Relaxed structures: amorphous Al65Bi35 oxide

A learned potential made each cell by melting and quenching, and DFT then relaxed it at 0 K.

A cell of the glass, with its volume free (Al26Bi14O60), relaxed in r2SCAN+rVV10:
100
Lattice="11.0659 0 0 0 11.0659 0 0 0 11.0659" pbc="T T T"
O 3.965 4.475 0.098
O 6.135 6.308 0.061
O 10.363 9.441 0.301
O 2.171 1.058 0.436
Bi 3.91 6.717 0.4
Al 0.916 8.767 0.406
O 9.029 7.019 0.541
O 7.379 8.797 0.619
O 0.714 7.04 0.73
O 5.022 1.536 0.841
Al 4.984 3.316 0.994
O 4.286 9.037 1.024
Al 7.359 7.083 1.07
Bi 6.139 10.536 1.112
O 0.67 3.321 1.184
O 8.882 3.192 1.543
Al 3.447 1.29 1.612
O 8.109 0.403 1.694
Bi 10.183 0.067 1.824
O 1.553 9.424 1.923
O 3.428 2.944 2.22
Al 1.957 3.817 2.342
O 6.033 3.806 2.325
Al 0.603 6.402 2.375
Al 3.304 9.571 2.374
Al 10.418 3.413 2.541
O 2.16 5.542 2.5
O 4.677 6.592 2.5
O 10.317 5.28 2.574
O 7.345 6.256 2.638
O 3.751 0.104 2.784
Al 5.823 5.376 3.054
Bi 7.662 2.262 3.26
O 9.92 1.863 3.466
Al 8.841 5.763 3.463
O 10.262 9.516 3.487
O 0.879 3.414 3.689
Al 1 9.184 3.7
O 0.81 7.383 3.834
O 2.934 8.852 3.944
O 8.445 4.185 4.119
Bi 3.248 6.531 4.299
O 4.874 4.969 4.491
O 7.686 9.623 4.526
O 9.219 7.001 4.581
Al 9.143 8.743 4.662
O 1.188 10.555 4.837
Bi 4.388 2.867 4.964
O 5.799 0.64 5.263
Al 0.779 3.722 5.426
Bi 10.395 0.619 5.451
O 6.375 3.045 5.51
Al 6.423 10.082 5.581
O 1.811 5.138 5.667
O 5.185 8.875 5.844
O 8.582 2.062 5.928
Al 8.664 3.889 5.894
O 10.352 4.436 6.006
Bi 3.117 10.017 5.985
Bi 0.181 6.619 6.079
O 9.984 9.028 6.225
O 0.872 2.171 6.274
Al 6.937 1.457 6.438
O 2.025 8.261 6.691
O 4.312 3.725 6.879
O 7.651 4.79 6.949
O 7.159 10.782 7.137
Al 6.138 3.946 7.2
Bi 5.209 7.484 7.624
O 6.496 2.31 7.926
O 2.074 0.271 7.999
Al 0.91 1.589 7.967
O 10.373 0.823 8.069
O 3.823 9.157 8.229
Bi 10.709 9.159 8.208
O 0.695 7.083 8.433
Al 2.36 7.946 8.539
O 5.6 4.901 8.665
Al 7.039 10.079 8.742
O 6.628 8.41 8.785
Bi 3.454 4.025 8.931
O 3.509 6.701 9.08
O 1.222 2.702 9.289
O 9.396 7.744 9.258
O 4.301 2.069 9.38
Al 9.394 0.777 9.54
O 8.66 10.196 9.53
Al 6.107 1.845 9.6
Bi 3.377 10.908 9.637
O 6.052 0.005 9.866
O 8.041 1.789 9.955
Al 6.631 5.019 10.033
O 1.798 9.004 9.971
O 8.381 4.716 10.151
Bi 10.302 6.019 10.161
Al 8.887 8.705 10.711
O 10.485 1.231 10.83
O 6.373 3.37 10.787
Al 0.911 2.135 10.92
Al 8.199 3.168 11.01

A cell of the glass, with its volume free (Al26Bi14O60), relaxed in r2SCAN+rVV10:
100
Lattice="11.0153 0 0 0 11.0153 0 0 0 11.0153" pbc="T T T"
Al 2.775 1.764 0.172
Bi 8.878 2.706 0.158
Bi 2.317 7.167 0.151
O 10.59 0.003 0.341
O 4.25 0.787 0.349
O 7.177 0.614 0.438
O 9.405 4.858 0.535
O 7.335 6.7 0.506
Al 4.609 3.828 0.819
Al 5.563 6.775 0.763
O 2.872 3.4 0.926
Bi 10.309 8.904 0.903
Al 7.048 10.021 0.986
O 5.854 2.678 1.247
O 1.939 0.844 1.446
O 10.826 2.431 1.365
O 5.201 5.252 1.66
Al 8.454 5.823 1.652
Bi 1.042 4.144 1.838
Al 0.235 0.774 1.911
O 4.752 7.824 1.898
O 8.453 9.355 1.897
Bi 3.606 10.538 2.02
O 2.335 6.44 2.246
O 9.61 6.92 2.432
O 5.947 10.08 2.376
O 0.16 10.018 2.595
O 7.691 4.749 2.815
Bi 6.4 1.65 3.098
Al 3.675 7.1 3.129
O 4.335 1.07 3.289
Al 5.996 5.229 3.325
O 6.781 7.112 3.321
Al 5.742 8.635 3.411
O 0.03 1.197 3.748
O 1.834 3.397 3.744
Bi 8.628 8.231 3.88
O 5.704 3.55 4
O 4.076 8.573 4.072
O 4.452 5.943 4.216
Al 0.49 10.566 4.253
O 2.263 10.595 4.445
Al 0.723 2.496 4.747
Bi 1.254 5.768 4.657
O 1.707 7.947 4.785
O 6.652 9.132 4.895
Bi 8.876 4.75 5.075
Al 2.956 9.174 5.346
Bi 3.69 1.142 5.41
O 10.768 3.815 5.445
O 10.562 9.702 5.429
O 6.025 1.465 5.478
Al 6.094 3.288 5.722
O 10.774 6.722 5.908
O 6.059 5.103 6.024
O 1.427 1.711 6.148
Al 4.483 5.979 6.064
Al 0.494 8.391 6.142
O 4.277 10.192 6.121
O 7.851 3.275 6.213
O 2.653 5.618 6.292
Al 5.689 9.122 6.364
O 8.526 6.068 6.822
O 4.781 7.598 6.756
O 1.973 9.136 6.909
O 5.254 2.902 7.37
Al 10.022 6.574 7.646
Bi 6.894 1.378 7.763
O 10.592 8.27 7.76
O 6.605 9.679 7.763
O 4.564 5.396 8.047
Al 1.994 5.521 7.978
Bi 9.264 9.891 7.98
Bi 0.616 2.524 8.07
Bi 7.072 5.099 8.069
O 0.24 5.438 8.246
O 2.459 3.863 8.412
Al 2.46 8.856 8.543
O 10.643 0.383 8.581
Al 4.205 3.727 8.55
O 2.554 7.046 8.704
Al 4.61 7.102 8.704
O 6.483 7.063 8.866
O 4.182 8.908 9.008
O 5.511 0.57 9.202
O 9.133 6.404 9.325
Al 5.65 9.828 9.26
O 7.185 2.566 9.615
O 10.076 3.453 9.568
O 1.731 1.466 9.787
O 1.515 9.537 9.838
Al 0.676 0.041 9.958
Al 10.369 5.195 9.988
Al 7.769 7.603 9.995
O 8.908 9.014 9.951
O 4.643 3.189 10.148
O 4.371 6.533 10.494
Al 5.863 1.632 10.7
O 6.408 9.006 10.668
O 0.911 5.631 10.817

A cell of the glass, with its volume free (Al26Bi14O60), relaxed in r2SCAN+rVV10:
100
Lattice="10.9462 0 0 0 10.9462 0 0 0 10.9462" pbc="T T T"
O 7.625 8.084 0.075
Bi 9.387 1.914 0.173
O 7.127 3.013 0.235
Al 10.509 5.618 0.158
Al 3.431 7.104 0.163
O 8.333 0.012 0.438
O 4.961 0.202 0.493
Bi 9.434 9.141 0.516
O 0.242 0.596 0.672
O 7.205 5.595 0.737
O 4.937 7.881 0.809
Bi 4.335 3.673 0.865
O 9.61 4.359 0.95
Al 7.949 4.086 1.487
O 10.876 6.689 1.517
Al 1.253 7.812 1.58
O 2.451 3.553 1.696
Bi 6.536 1.025 1.935
O 2.741 6.893 1.916
O 8.667 2.286 2.158
O 0.886 9.373 2.179
Bi 6.575 7.106 2.335
Al 0.616 0.194 2.413
O 8.75 8.594 2.498
Bi 3.805 9.828 2.709
O 5.353 2.654 2.793
O 5.002 5.29 2.764
O 2.329 0.66 2.888
O 0.259 2.025 2.932
Al 1.96 2.433 2.922
O 7.518 4.503 3.149
Al 3.776 6.435 3.206
Bi 9.547 6.196 3.441
O 5.64 10.668 3.541
O 10.122 10.908 3.591
Al 9.562 1.802 3.681
Al 5.917 4.056 3.73
O 4.789 7.793 3.677
Al 9.37 9.347 3.962
O 7.82 1.258 4.442
O 2.46 3.191 4.454
O 2.767 9.117 4.452
O 0.207 5.257 4.618
O 10.308 7.964 4.638
O 2.974 6.006 4.66
O 7.705 6.822 4.672
O 9.704 3.061 5.039
Al 1.859 4.773 5.012
Al 6.652 10.783 5.007
O 8.016 9.636 5.082
O 5.803 3.978 5.501
O 3.418 0.702 5.654
Bi 1.573 10.328 5.72
Bi 3.735 7.747 5.924
Al 2.62 2.262 5.967
Al 10.544 4.335 6.087
O 5.547 9.5 6.061
Bi 7.864 2.559 6.193
Al 10.686 7.477 6.33
Bi 7.432 8.021 6.383
O 6.22 0.833 6.482
O 1.094 1.552 6.465
O 1.353 4.207 6.604
O 1.438 7.766 6.613
Al 4.514 10.818 6.815
Al 4.887 4.173 7
O 10.018 5.919 6.952
O 9.629 8.657 7.137
O 9.43 0.826 7.152
O 3.655 2.948 7.179
O 3.082 9.746 7.229
O 4.164 5.758 7.319
Al 10.741 1.912 7.575
O 9.958 3.514 7.608
Al 9.378 10.195 7.97
Al 6.682 0.549 8.212
O 7.671 10.074 8.438
O 4.951 0.254 8.587
Al 9.811 5.134 8.608
O 7.359 2.041 8.681
O 5.567 4.254 8.693
Bi 1.893 8.669 8.829
Bi 2.189 3.737 8.907
Al 4.791 6.001 8.962
O 0.744 1.969 9.101
O 10.733 10.342 9.114
O 8.142 4.798 9.167
O 6.342 6.882 9.174
O 3.877 7.723 9.301
Al 6.978 3.527 9.468
O 0.328 4.866 9.678
O 9.546 6.61 9.925
O 2.488 10.652 9.906
Al 0.911 0.446 10.001
Bi 5.858 8.889 10.046
Al 3.978 0.67 10.059
O 3.467 2.336 10.184
Al 7.772 6.373 10.177
O 3.788 5.488 10.422
O 1.819 7.844 10.865

A cell of the glass, with its volume free (Al26Bi14O60), relaxed in r2SCAN+rVV10:
100
Lattice="10.9553 0 0 0 10.9553 0 0 0 10.9553" pbc="T T T"
Al 2.693 2.706 0.142
Al 1.047 10.942 0.081
O 0.046 6.015 0.44
Al 0.079 4.284 0.479
O 8.984 8.163 0.741
Bi 4.95 4.686 0.763
O 8.182 5.842 0.937
O 3.52 7.211 0.969
O 6.722 3.438 1.095
O 1.602 3.716 1.126
O 10.545 10.27 1.15
O 4.067 2.491 1.219
Al 7.338 7.508 1.198
O 6.007 9.114 1.35
O 9.813 3.716 1.635
O 1.896 0.364 1.67
Al 8.107 4.277 1.842
Bi 5.613 1.305 1.949
Al 4.721 8.033 1.936
Bi 9.022 0.644 1.998
O 5.817 6.618 2.104
Bi 1.572 9.265 2.41
O 3.781 4.642 2.811
Bi 1.934 5.548 2.856
O 7.826 7.695 3.046
O 10.632 1.404 3.115
O 8.276 2.742 3.25
Bi 9.79 6.809 3.261
O 3.816 8.75 3.266
O 4.067 0.591 3.405
Al 10.062 3.041 3.446
Bi 2.065 1.445 3.508
O 7.773 5.089 3.466
O 8.659 10.208 3.483
Al 6.541 6.377 3.718
O 5.687 2.742 3.795
O 0.335 4.39 3.885
O 0.037 8.382 4
Al 4.47 3.92 4.245
Al 7.353 9.052 4.207
Al 4.397 10.061 4.327
O 1.715 10.456 4.296
Al 7.136 3.636 4.361
O 6.165 10.366 4.36
O 6.113 7.765 4.728
O 5.674 5.133 4.767
O 2.445 6.032 5.075
O 3.181 3.349 5.226
O 9.982 2.955 5.285
Bi 9.942 10.358 5.294
O 9.719 6.07 5.383
O 8.54 8.734 5.49
Al 10.619 4.574 5.642
Bi 1.962 8.254 5.687
O 8.312 0.799 5.863
Bi 6.16 1.03 5.968
O 7.281 3.151 6.034
O 4.071 9.951 6.046
Al 2.601 4.634 6.242
Bi 5.035 6.834 6.448
Al 8.817 2.423 6.548
O 0.952 4.614 6.896
O 0.307 8.271 7.008
Bi 9.159 7.438 7.107
O 3.9 4.885 7.391
O 9.54 3.907 7.485
O 3.238 7.991 7.487
O 6.801 7.11 7.6
O 9.468 9.931 7.633
O 1.118 2.071 7.698
Al 3.672 9.78 7.804
O 6.534 0.053 7.975
Al 0.247 3.47 8.128
O 1.807 10.164 8.093
O 3.845 0.634 8.258
O 8.734 1.702 8.275
Al 0.117 9.468 8.419
Al 2.098 0.939 8.509
Al 8.27 10.945 8.469
O 5.744 2.659 8.621
Al 4.697 4.053 8.707
Al 5.397 1.006 9.032
O 8.627 5.995 9.326
Al 6.914 6.531 9.25
Bi 8.382 3.627 9.35
O 4.539 9.148 9.391
O 5.816 5.204 9.478
O 10.343 8.172 9.579
O 10.759 10.684 9.739
O 10.656 3.658 9.818
O 3.477 3.788 9.952
Bi 2.846 7.796 9.984
O 8.021 10.137 10.068
O 1.94 1.355 10.245
O 6.657 7.749 10.439
Al 6.124 9.542 10.496
O 5.648 0.355 10.634
Al 9.595 6.784 10.678
Al 9.63 9.489 10.666
O 1.944 9.399 10.944

A cell of the glass, with its volume free (Al26Bi14O60), relaxed in r2SCAN+rVV10:
100
Lattice="10.9873 0 0 0 10.9873 0 0 0 10.9873" pbc="T T T"
O 6.307 5.637 0.066
Al 6.4 9.674 0.066
Al 1.402 9.773 0.155
Al 9.64 10.479 0.178
O 4.024 3.791 0.352
Bi 9.231 7.518 0.391
O 2.078 8.051 0.389
O 0.053 5.915 0.507
O 0.169 2.843 0.738
O 5.577 8.267 0.77
O 2.995 10.413 0.832
O 8.874 0.948 0.999
O 6.178 10.977 1.227
O 0.329 10.87 1.253
Al 6.02 6.626 1.519
Al 0.133 4.491 1.631
Bi 4.012 1.04 1.752
Al 3.589 4.778 1.778
O 4.246 6.36 1.78
Al 7.406 1.01 1.948
O 6.64 2.596 1.903
Bi 3.616 8.495 1.973
Al 0.376 1.616 2.146
O 1.875 4.709 2.159
O 7.622 7.224 2.155
O 9.45 9.136 2.268
O 9.534 4.852 2.474
O 2.106 1.721 2.64
O 6.378 5.291 2.847
Al 10.855 10 2.861
O 3.957 3.681 3.131
Al 8.105 5.757 3.137
O 0.235 3.216 3.193
Al 2.113 3.356 3.43
O 1.248 9.148 3.449
O 10.55 0.637 3.488
Al 8.318 8.523 3.522
O 4.38 0.055 3.641
O 7.71 0.815 3.724
Bi 6.088 3.453 3.861
O 6.627 8.936 3.919
Al 9.814 3.87 4.095
O 3.408 7.67 4.248
O 8.76 6.999 4.313
O 8.16 4.522 4.523
Al 9.26 0.73 4.733
O 9.27 9.747 4.82
Bi 6.087 10.677 4.822
Bi 1.45 7.727 5.064
O 9.771 2.43 5.247
O 2.209 3.477 5.19
O 10.542 4.976 5.341
Bi 4.832 7.033 5.641
Al 9.127 5.975 5.68
Bi 2.484 0.467 5.815
O 5.096 4.641 5.989
O 4.196 2.025 6.26
Al 3.609 3.67 6.261
O 1.996 9.299 6.43
O 8.721 0.478 6.55
Al 9.145 9.709 6.587
O 7.031 2.788 6.702
Bi 0.262 3.282 6.674
O 2.966 6.586 6.659
O 9.828 7.254 6.791
O 7.77 5.732 6.871
O 5.037 8.879 6.89
Al 6.554 4.416 7.039
O 0.839 1.077 7.198
O 7.792 8.852 7.267
Al 8.322 1.945 7.512
O 3.489 0.083 7.654
O 2.897 4.132 7.836
O 10.476 9.562 7.77
Bi 5.423 1.068 7.906
Al 8.227 7.14 7.89
O 9.645 2.945 8.123
Al 6.268 8.891 8.151
Al 2.747 5.91 8.333
Al 10.696 7.842 8.268
Bi 3.14 9.072 8.345
Al 0.293 10.982 8.502
O 5.994 4.606 8.693
O 1.247 7.155 8.788
O 6.718 7.338 8.832
O 7.556 1.659 9.117
O 4.107 6.72 9.076
O 9.398 7.102 9.197
O 5.705 9.95 9.406
O 4.579 2.159 9.482
Al 5.655 6.152 9.506
O 1.605 10.354 9.466
O 10.169 0.605 9.753
Bi 2.595 3.106 9.819
O 2.173 5.199 9.965
Bi 9.308 2.484 10.336
Bi 6.113 3.373 10.633
Al 1.358 6.627 10.592
O 10.712 9.022 10.708
O 8.148 9.485 10.829

A cell of the glass, with its volume free (Al26Bi14O60), relaxed in r2SCAN+rVV10:
100
Lattice="11.0041 0 0 0 11.0041 0 0 0 11.0041" pbc="T T T"
Al 8.563 7.985 0.031
Al 0.809 2.897 0.128
O 1.327 4.568 0.203
O 6.45 6.573 0.338
Bi 4.073 3.37 0.632
O 1.536 9.128 0.685
Al 7.213 2.489 0.784
O 8.346 3.973 0.88
Al 4.904 6.42 1.17
O 9.082 10.746 1.229
O 5.587 1.952 1.327
O 10.831 2.374 1.446
Bi 1.618 6.346 1.41
O 5.855 10.265 1.548
Bi 3.737 9.458 1.669
Bi 0.177 10.865 1.693
O 8.349 8.185 1.772
Al 7.559 9.824 1.768
Al 9.454 3.227 2.046
O 4.977 4.933 2.103
O 10.554 6.286 2.122
O 4.055 7.523 2.21
O 8.214 1.995 2.394
Al 9.663 7.665 2.762
O 3.33 2.675 2.876
O 10.775 8.979 2.958
O 1.371 4.87 3.152
Bi 4.967 1.334 3.444
O 7.528 10.486 3.49
O 9.579 4 3.611
Al 8.651 0.827 3.693
Al 5.464 4.569 3.733
Al 10.718 5.414 3.788
O 10.35 0.335 3.895
Al 2.561 3.889 3.95
O 6.731 7.864 4.048
O 6.19 2.97 4.063
O 7.058 5.162 4.136
O 1.97 10.16 4.099
O 9.487 6.812 4.266
Al 0.23 9.837 4.411
O 4.749 9.768 4.462
Al 7.985 3.638 4.575
Al 6.482 9.472 4.593
O 4.02 4.644 4.737
O 8.293 1.874 5.107
O 2.511 7.606 5.113
Al 3.195 9.222 5.066
O 1.839 3.18 5.391
Bi 7.722 6.694 5.425
O 0.302 5.564 5.507
O 4.114 1.629 5.706
Bi 2.091 1.028 5.802
O 10.929 9.179 6
O 8.627 4.405 6.072
O 7.38 9.762 6.075
Bi 1.072 7.309 6.558
Bi 3.823 3.628 6.75
O 2.921 9.902 6.688
Bi 10.557 3.928 6.766
Bi 7.292 1.466 6.982
O 6.088 3.232 7.286
Al 7.608 9.288 7.714
O 1.806 1.569 7.913
O 9.114 2.147 7.88
Bi 10.828 10.884 7.862
O 8.048 7.639 8.122
O 10.247 5.525 8.264
Al 2.935 9.468 8.379
O 5.99 9.524 8.413
O 1.886 5.05 8.476
O 4.69 5.304 8.45
O 8.725 10.396 8.513
O 3.362 7.718 8.555
Al 8.67 6.126 8.71
O 1.155 9.395 8.802
Al 5.812 3.961 8.918
O 7.394 4.964 9.021
Al 3.177 5.996 9.148
O 4.313 2.664 9.229
Al 2.939 1.517 9.263
Bi 5.566 7.499 9.279
O 3.543 10.862 9.287
Al 9.461 2.148 9.6
Al 0.495 5.156 9.6
O 10.674 3.411 9.816
O 10.432 0.648 9.942
O 0.828 6.828 10.227
Bi 5.626 10.728 10.241
Al 0.658 8.556 10.292
Al 8.984 10.578 10.38
O 8.026 1.53 10.471
O 8.847 6.366 10.479
O 9.969 8.956 10.489
O 6.178 3.782 10.712
O 4.596 8.881 10.719
O 7.532 9.456 10.745
O 2.167 1.871 10.805
O 3.759 6.041 10.839
Al 7.474 5.162 10.871
